Relaxed structures: amorphous In56Mg21Sn16Zn7 oxide

A learned potential made each cell by melting and quenching, and DFT then relaxed it at 0 K.

A cell of the glass, with its volume free (In24Mg9O62Sn7Zn3), relaxed in r2SCAN+rVV10:
105
Lattice="10.9526 0 0 0 10.9526 0 0 0 10.9526" pbc="T T T"
In 2.571 1.538 0.13
Zn 10.335 2.963 0.135
O 3.727 3.35 0.25
O 6.43 8.176 0.189
O 8.9 7.235 0.503
O 9.477 9.931 0.538
O 4.188 5.943 0.622
In 7.234 1.859 0.77
In 2.299 4.825 0.806
O 1.287 10.878 0.804
O 6.252 0.037 0.988
In 8.224 5.325 1.008
O 4.13 9.094 1.182
O 6.537 3.831 1.252
In 10.81 7.355 1.49
In 8.025 8.92 1.619
O 1.631 2.964 1.706
Sn 5.195 7.354 1.695
In 10.398 0.343 1.804
O 9.906 2.339 1.905
O 0.687 5.511 1.934
O 3.544 0.892 2.065
O 1.501 8.517 2.062
O 6.769 6.256 2.41
Mg 2.076 10.428 2.581
Sn 4.994 10.507 2.564
O 7.286 2.133 2.815
O 8.873 4.817 2.924
O 9.507 7.96 3.016
O 6.332 8.916 2.968
In 10.794 3.852 3.051
In 3.033 2.613 3.227
O 8.779 10.594 3.267
In 6.635 4.209 3.373
O 4.193 6.996 3.368
O 0.553 0.143 3.661
O 3.462 9.741 3.85
O 4.618 3.74 3.914
In 2.322 7.852 3.869
O 5.762 0.468 4.195
Sn 8.231 1.346 4.328
In 8.521 6.559 4.253
Zn 10.111 9.393 4.323
O 1.32 3.487 4.476
Mg 7.109 9.736 4.688
O 2.16 6.074 4.787
Mg 5.331 7.387 4.851
O 9.882 2.359 4.992
O 3.093 1.522 5.079
O 6.673 5.946 5.145
In 0.929 1.502 5.229
O 7.344 3.065 5.189
O 0.725 8.656 5.206
Mg 5.412 2.374 5.272
Mg 3.606 4.855 5.41
O 9.745 5.235 5.356
O 8.5 8.385 5.387
In 4.224 10.758 5.608
O 5.613 9.063 5.814
O 7.985 0.096 5.854
In 0.747 5.348 6.009
Sn 8.949 3.644 6.397
O 5.075 3.918 6.472
O 4.355 6.626 6.576
O 5.41 1.18 6.88
O 2.413 4.451 7.032
Sn 6.081 5.542 7.133
O 3.048 9.84 7.091
In 1.18 8.817 7.174
O 0.779 1.286 7.286
In 8.104 8.679 7.367
Mg 7.203 0.584 7.593
O 7.795 4.706 7.647
O 10.587 4.347 7.718
O 0.987 6.802 7.675
In 4.785 8.563 7.702
O 8.604 2.168 7.755
O 6.599 7.317 8.045
In 4.772 2.705 8.154
In 1.359 3.196 8.34
Mg 2.326 0.248 8.375
In 2.989 6.042 8.394
O 6.191 9.954 8.538
O 8.9 10.24 8.472
In 10.079 0.96 8.726
O 9.308 7.454 8.749
O 4.759 4.958 8.812
O 3.004 2.031 8.853
O 0.788 9.915 8.906
Sn 10.73 6.026 9.219
O 3.417 7.933 9.216
Mg 8.021 3.556 9.264
O 6.172 2.709 9.731
O 1.575 5.013 9.735
Mg 7.565 7.15 9.83
Zn 10.057 9.093 9.813
O 0.58 2.009 9.927
O 3.401 10.695 10.035
O 7.09 5.321 10.182
O 8.762 1.956 10.359
O 9.707 4.695 10.404
In 5.321 9.892 10.409
O 0.566 7.588 10.451
Sn 5.341 4.428 10.696
In 2.156 9.076 10.727

A cell of the glass, with its volume free (In24Mg9O62Sn7Zn3), relaxed in r2SCAN+rVV10:
105
Lattice="11.0293 0 0 0 11.0293 0 0 0 11.0293" pbc="T T T"
O 3.673 0.942 0.145
O 10.524 8.95 0.068
O 4.691 9.219 0.147
O 7.715 10.374 0.062
In 9.447 5.13 0.275
In 6.752 2.938 0.386
O 2.427 5.516 0.407
In 0.915 7.517 0.62
In 8.534 8.428 0.628
O 4.616 3.598 0.703
O 7.358 4.918 0.695
Sn 1.577 3.818 1.136
O 8.513 2.097 1.154
In 2.15 0.094 1.254
O 5.976 1.284 1.504
O 10.676 3.894 1.486
In 4.388 5.541 1.467
O 9.295 6.623 1.79
O 0.145 0.279 1.863
Mg 4.275 2.093 1.916
Mg 7.602 0.353 1.954
O 6.767 7.688 1.961
O 2.247 2.157 2.058
In 4.842 8.817 2.141
Sn 7.509 5.846 2.616
O 0.955 7.632 2.587
Sn 9.526 2.708 2.727
O 2.414 4.67 2.789
O 9.045 9.218 2.826
O 3.38 10.334 2.751
O 3.923 7.088 2.855
O 5.765 4.954 3.073
O 6.167 10.233 3.114
O 8.594 4.319 3.423
Mg 2.08 6.428 3.527
O 8.611 1.003 3.57
In 10.329 10.67 3.639
In 10.183 7.35 3.651
O 4.476 2.347 3.877
In 2.042 3.051 4.059
In 7.36 8.849 4.085
O 10.837 2.781 4.248
In 4.668 0.302 4.267
O 8.11 6.829 4.329
In 5.815 3.708 4.812
O -0.001 5.808 4.799
Zn 4.484 6.929 4.813
O 0.089 9.033 4.804
O 2.578 7.273 5.236
Mg 9.566 4.412 5.282
O 2.049 1.507 5.386
O 5.729 8.28 5.369
In 2.039 9.264 5.457
O 7.682 3.152 5.633
O 10.011 0.236 5.713
In 8.068 1.06 5.725
O 2.479 4.376 5.708
O 3.69 10.289 5.726
O 5.565 5.615 5.831
O 6.092 0.354 5.949
Mg 0.198 1.71 6.073
O 8.174 8.921 6.085
In 1.336 6.034 6.427
In 7.225 7.013 6.432
In 10.091 9.359 6.743
Mg 5.242 9.674 6.686
O 5.022 3.225 6.768
In 2.918 2.739 6.912
O 8.646 5.523 6.941
O 10.084 3.004 7.047
O 1.36 9.759 7.422
O 0.042 7.49 7.55
Zn 5.805 1.56 7.67
Sn 4.941 5.186 7.736
O 7.785 1.369 7.846
In 8.064 3.532 7.768
O 1.282 1.638 7.928
O 3.265 6.481 7.936
O 0.764 4.82 8.129
O 3.868 1.345 8.223
O 5.968 7.013 8.222
O 4.268 9.759 8.448
Sn 2.526 10.937 8.505
In 9.855 6.157 8.562
O 3.449 4.151 8.75
O 9.721 9.795 8.678
Sn 10.985 2.828 8.93
O 6.474 4.411 8.86
Mg 0.438 8.917 9.148
Mg 8.595 0.224 9.259
O 9.401 4.097 9.443
Sn 2.068 5.638 9.442
In 4.23 7.966 9.497
O 5.987 1.778 9.791
O 10.062 1.351 9.897
O 2.063 7.735 9.897
In 3.91 2.608 9.997
Mg 6.713 6.051 9.985
O 8.491 6.862 10.092
O 1.537 10.496 10.209
O 1.532 3.164 10.281
O 0.118 6.025 10.384
O 4.927 6.391 10.673
In 5.592 11.013 10.845
Zn 10.652 10.934 10.973

A cell of the glass, with its volume free (In24Mg9O60Sn6Zn3), relaxed in r2SCAN+rVV10:
102
Lattice="10.9727 0 0 0 10.9727 0 0 0 10.9727" pbc="T T T"
O 1.235 6.202 0.327
O 10.274 1.186 0.386
In 7.444 7.77 0.535
O 10.94 9.188 0.55
Mg 4.314 9.792 0.557
O 2.744 3.616 0.806
O 2.722 8.667 0.814
In 7.096 2.467 0.903
O 10.846 3.79 0.997
Sn 4.687 4.281 0.987
O 6.67 4.68 1.133
O 9.168 6.785 1.283
O 2.465 0.791 1.444
Zn 2.901 6.809 1.362
O 5.131 2.446 1.696
O 8.147 9.454 1.682
Sn 10.781 5.522 1.929
Mg 9.773 0.714 2.146
In 1.408 2.623 2.112
Sn 9.826 8.492 2.309
In 1.78 9.896 2.347
O 4.906 10.337 2.291
O 8.04 1.487 2.416
O 6.328 7.356 2.364
O 3.879 5.479 2.53
Mg 4.164 1.118 2.761
O 0.401 7.279 2.758
In 7.384 5.49 2.966
In 6.565 9.488 3.105
O 10.687 10.151 3.063
O 10.859 1.889 3.289
O 1.109 4.668 3.413
O 9.397 5.143 3.464
O 2.85 8.323 3.505
O 2.973 2.521 3.57
In 4.618 7.056 3.756
O 6.869 3.686 3.918
O 8.823 7.984 4.12
Mg 2.999 4.421 4.154
Sn 7.614 1.891 4.305
Mg 1.539 7.029 4.3
O 2.032 10.904 4.358
O 7.477 10.762 4.557
Zn 0.219 0.526 4.743
In 10.678 3.445 4.694
O 6.181 5.964 4.828
Mg 3.519 9.655 4.815
O 4.491 0.403 4.921
O 5.425 8.721 4.883
O 3.128 6.189 5.11
Mg 9.548 6.384 5.149
Zn 8.881 9.512 5.262
Sn 2.997 1.675 5.45
O 9.241 1.975 5.416
O 6.363 1.982 5.843
O 3.797 3.532 5.825
In 5.802 4.023 5.787
O 1.065 2.199 5.921
O 0.337 7.268 5.854
O 10.164 4.759 6.093
In 6.592 7.465 6.222
O 10.267 10.458 6.224
In 6.098 10.892 6.256
O 2.683 8.969 6.555
O 7.69 9.135 6.856
O 8.411 6.482 7.005
In 3.182 6.88 7.05
In 0.588 9.029 6.966
Mg 9.125 1.004 7.11
O 2.88 0.863 7.384
O 5.177 6.677 7.52
In 0.108 5.759 7.559
O 6.606 4.071 7.709
O 5.216 9.83 7.846
O 7.319 0.755 7.916
Mg 1.164 1.774 7.864
O 2.061 5.541 8.157
Sn 3.25 10.057 8.289
In 8.717 8.025 8.383
O 10.33 1.323 8.573
O 10.805 7.685 8.566
In 8.109 4.986 8.733
In 6.344 2.412 8.917
O 1.17 9.992 8.854
O 3.145 8.065 9.026
O 10.134 4.759 9.12
In 6.654 10.34 9.397
O 1.555 2.742 9.534
In 5.077 7.137 9.516
O 7.335 6.783 9.622
O 8.577 9.52 9.767
O 4.673 3.255 9.995
In 10.375 10.649 10.022
O 3.793 10.893 10.008
In 10.237 2.882 10.129
O 8.051 3.215 10.06
In 2.159 4.713 10.051
In 1.283 8.118 10.248
O 6.364 1.015 10.544
In 3.246 1.794 10.605
O 5.774 8.782 10.629
O 4.024 5.877 10.787

A cell of the glass, with its volume free (In22Mg8O58Sn7Zn3), relaxed in r2SCAN+rVV10:
98
Lattice="10.8277 0 0 0 10.8277 0 0 0 10.8277" pbc="T T T"
O 10.687 0.357 0.25
O 1.192 5.33 0.293
O 7.128 1.818 0.389
O 3.513 7.365 0.534
O 2.161 1.758 0.816
O 8.262 10.066 0.849
O 0.444 8.542 0.916
O 5.32 10.08 0.999
Mg 0.283 2.026 1.234
Mg 3.518 0.437 1.413
O 6.291 4.163 1.419
O 9.158 4.97 1.389
O 4.621 2.079 1.514
In 1.651 7.022 1.536
Zn 6.833 0.229 1.738
In 2.673 3.542 1.713
In 7.219 5.975 1.705
Zn 8.109 3.077 1.792
In 10.079 9.979 1.945
In 4.382 8.532 2.001
O 9.406 1.684 2.247
O 0.746 3.439 2.63
O 5.908 7.348 2.782
Mg 10.209 4.983 3.081
O 0.513 6.533 3.234
O 3.602 10.232 3.161
In 5.467 2.772 3.264
O 3.022 7.318 3.3
O 8.941 9.01 3.43
O 3.706 4.09 3.5
O 0.356 10.818 3.527
O 6.514 0.551 3.573
O 7.432 3.057 3.733
O 8.125 6.068 3.652
Mg 7.499 7.903 3.984
In 10.457 2.036 4.138
In 4.714 6.743 4.474
In 2.105 10.677 4.622
O 9.832 4.013 4.784
In 5.124 10.472 4.785
O 4.461 1.846 4.935
Sn 1.546 6.913 4.881
Mg 7.546 1.377 5.06
O 1.545 1.841 5.112
In 7.71 4.611 5.117
In 9.923 9.639 5.089
Sn 2.905 3.264 5.186
O 5.922 8.446 5.168
O 5.678 5.216 5.408
O 1.115 8.925 5.468
O 9.317 0.746 5.568
O 1.639 4.821 5.554
O 3.243 7.097 5.984
O 10.755 6.706 6.15
O 3.511 10.357 6.15
O 6.993 2.792 6.379
O 6.395 0.132 6.544
Sn 10.63 4.733 6.563
O 8.647 8.797 6.647
O 3.793 3.423 6.964
O 8.594 5.128 7.01
In 5.215 1.855 7.171
O 10.224 2.925 7.248
In 6.412 8.72 7.177
In 2.786 8.758 7.243
In 5.037 5.044 7.373
Mg 8.539 10.532 7.762
In 10.305 7.771 7.901
O 6.205 6.72 8.035
In 8.117 3.131 8.068
O 4.545 8.749 8.425
O 1.306 0.393 8.522
O 0.418 5.225 8.56
O 3.568 5.932 8.596
O 1.41 8.174 8.597
Zn 7.781 5.951 8.717
O 8.925 1.305 8.797
Sn 0.12 1.927 8.78
O 5.964 3.668 8.776
O 1.932 2.901 8.896
O 9.763 9.46 9.038
O 7.001 9.717 8.976
O 4.704 1.433 9.27
Sn 2.255 4.745 9.441
O 9.346 6.839 9.622
Mg 2.72 1.31 9.724
O 8.275 4.379 9.699
In 4.84 7.083 9.793
In 5.069 10.269 9.78
In 0.976 9.703 10.026
In 8.244 8.582 10.276
Sn 10.055 4.967 10.386
O 10.428 2.961 10.452
O 3.024 10.31 10.522
Mg 8.826 0.953 10.736
Sn 5.527 3.013 10.691
O 3.75 4.187 10.79
O 6.729 7.131 10.811

A cell of the glass, with its volume free (In24Mg9O60Sn6Zn3), relaxed in r2SCAN+rVV10:
102
Lattice="10.9284 0 0 0 10.9284 0 0 0 10.9284" pbc="T T T"
In 7.509 5.699 0.102
Mg 7.752 0.778 0.224
O 1.146 3.111 0.314
Mg 4.485 5.955 0.263
In 5.013 10.007 0.437
O 9.576 5.115 0.533
O 10.432 0.078 0.567
In 5.516 2.709 0.591
In 9.155 9.202 0.619
In 10.089 3.089 0.719
O 6.11 4.742 1.214
O 8.004 7.32 1.378
O 7.269 9.934 1.386
In 2.464 4.137 1.525
O 2.204 8.863 1.486
O 4.931 8.088 1.561
O 7.263 1.979 1.746
In 10.369 6.643 1.731
In 0.877 10.41 1.926
O 1.459 6.097 2.042
O 4.895 0.219 2.226
O 4.137 2.904 2.151
O 3.913 5.737 2.151
O 10.293 8.683 2.386
O 1.979 1.17 2.491
Sn 6.65 8.281 2.587
O 10.011 2.695 2.714
Sn 3.095 7.499 2.674
Zn 6.75 0.388 2.999
In 5.274 4.407 3.227
Mg 8.187 2.645 3.334
Sn 3.725 1.248 3.466
O 1.75 3.701 3.527
O 10.055 5.782 3.579
O 10.898 0.028 3.782
Sn 0.586 2.006 3.851
O 6.843 9.615 4.014
O 7.211 4.171 4.164
In 1.076 5.58 4.197
O 6.767 6.917 4.225
O 1.656 7.681 4.257
O 4.272 7.894 4.371
In 10.789 8.974 4.403
O 4.719 2.614 4.637
O 7.418 1.397 4.67
O 4.042 5.172 4.818
In 8.473 5.831 4.788
O 3.89 10.615 4.759
O 2.085 1.664 5.279
O 10.341 2.112 5.506
O 9.38 8.13 5.601
Mg 7.522 8.716 5.553
In 3.025 3.49 5.729
Sn 5.15 6.558 5.722
In 2.95 8.902 5.72
In 6.613 3.034 5.93
O 1.215 4.773 6.069
O 1.076 9.66 6.106
In 5.37 10.915 6.116
Mg 8.661 0.927 6.181
Mg 0.663 0.729 6.496
O 9.094 5.327 6.637
O 7.264 10.346 6.688
O 6.061 4.983 6.846
O 6.415 7.673 6.878
In 10.385 3.647 6.991
O 5.361 1.792 7.071
O 3.643 7.023 7.1
O 8.326 2.626 7.19
O 9.87 10.779 7.314
O 4.039 9.684 7.422
In 10.562 8.789 7.493
O 3.145 4.13 7.749
Mg 1.937 5.789 7.712
Mg 7.599 6.204 7.718
O 0.556 1.938 8.137
O 0.804 7.282 8.3
O 8.852 7.736 8.419
In 7.533 9.353 8.461
O 0.462 4.595 8.697
In 4.899 4.577 8.69
Sn 4.458 8.006 8.791
Zn 2.698 10.701 8.75
Zn 5.148 1.505 8.902
Mg 7.995 3.206 8.968
O 0.91 9.946 9.083
O 3.261 1.469 9.247
O 8.278 5.128 9.204
In 10.345 0.566 9.344
In 1.981 3.088 9.319
In 10.159 6.152 9.306
O 6.166 3.203 9.53
O 5.713 6.305 9.579
O 5.97 8.956 9.676
O 3.129 6.819 9.878
O 8.566 10.362 9.885
O 3.454 9.425 10.046
O 9.009 2.117 10.202
In 1.629 8.272 10.253
O 5.853 0.808 10.533
O 3.721 4.128 10.59
O 10.569 7.687 10.799

A cell of the glass, with its volume free (In22Mg8O58Sn7Zn3), relaxed in r2SCAN+rVV10:
98
Lattice="10.8292 0 0 0 10.8292 0 0 0 10.8292" pbc="T T T"
O 8.986 2.544 0.035
Sn 10.797 9.625 0.386
Sn 0.106 2.561 0.487
In 0.767 6.384 0.571
O 4.707 9.355 0.551
O 4.282 4.456 0.761
O 2.041 2.644 0.867
In 7.934 10.582 0.905
O 7.052 4.195 0.978
O 6.531 1.277 1.055
Sn 2.939 8.783 1.321
O 0.098 0.629 1.375
O 9.672 5.873 1.532
O 9.148 8.991 1.472
O 6.346 6.977 1.699
O 0.914 8.382 1.834
Mg 5.672 5.117 2.14
In 7.938 2.755 2.236
O 1.625 5.265 2.197
O 10.14 3.233 2.323
Sn 2.952 3.63 2.276
In 5.062 0.311 2.398
In 8.307 7.226 2.351
O 4.422 2.282 2.523
O 3.213 10.23 2.745
O 3.624 7.562 2.805
O 6.636 9.67 2.766
O 8.588 0.964 2.994
In 10.651 1.394 3.3
In 10.627 5.033 3.439
O 6.741 3.967 3.517
O 4.149 4.759 3.518
In 5.482 8.091 3.548
Zn 10.745 8.519 3.506
Mg 2.752 6.094 3.647
O 1.663 2.703 3.707
O 9.669 6.944 4.009
O 7.03 6.901 4.341
Mg 7.621 10.654 4.289
O 5.81 0.843 4.447
In 5.132 2.849 4.454
O 9.409 9.586 4.572
Mg 2.872 9.68 4.588
O 9.324 4.022 4.817
O 1.324 5.581 4.838
O 1.225 8.772 5.041
O 0.44 0.827 5.154
In 7.152 4.975 5.297
O 4.434 8.688 5.366
Sn 1.999 2.094 5.599
O 3.149 0.449 5.716
In 8.312 7.939 5.658
O 3.603 3.197 5.93
O 7.001 9.655 5.919
Sn 10.724 9.97 6.127
O 6.286 3.254 6.22
In 5.122 10.676 6.235
In 1.029 6.915 6.279
Sn 9.825 4.088 6.713
O 5.482 5.843 6.703
O 10.183 8.079 6.836
O 0.786 3.061 6.895
O 8.319 5.466 6.961
O 9.194 0.094 7.084
In 4.584 7.624 7.296
In 4.616 4.076 7.489
O 2.516 7.299 7.636
O 0.054 5.544 7.72
O 7.653 7.843 7.74
Zn 7.136 2.43 7.792
O 0.943 10.375 7.811
O 6.25 0.661 7.957
O 9.031 2.786 7.99
O 4.147 9.55 8.133
In 7.687 9.901 8.062
Mg 6.802 5.912 8.372
In 10.291 1.095 8.517
Mg 1.135 4.154 8.64
In 9.513 7.062 8.571
O 6.219 3.88 8.907
O 3.078 4.196 8.946
In 2.078 8.918 8.852
O 5.212 6.829 9.28
O 0.891 2.193 9.449
In 5.097 10.585 9.685
O 8.097 6.279 9.84
Mg 2.76 2.435 9.935
O 0.075 7.937 9.92
O 4.407 1.61 9.972
O 9.475 10.61 10.016
Zn 3.808 5.738 10.14
O 6.937 9.569 10.058
O 0.174 4.58 10.386
O 1.938 9.936 10.663
In 5.68 3.014 10.766
In 8.819 4.65 10.754
O 2.641 7.202 10.775
Mg 6.048 7.869 10.754
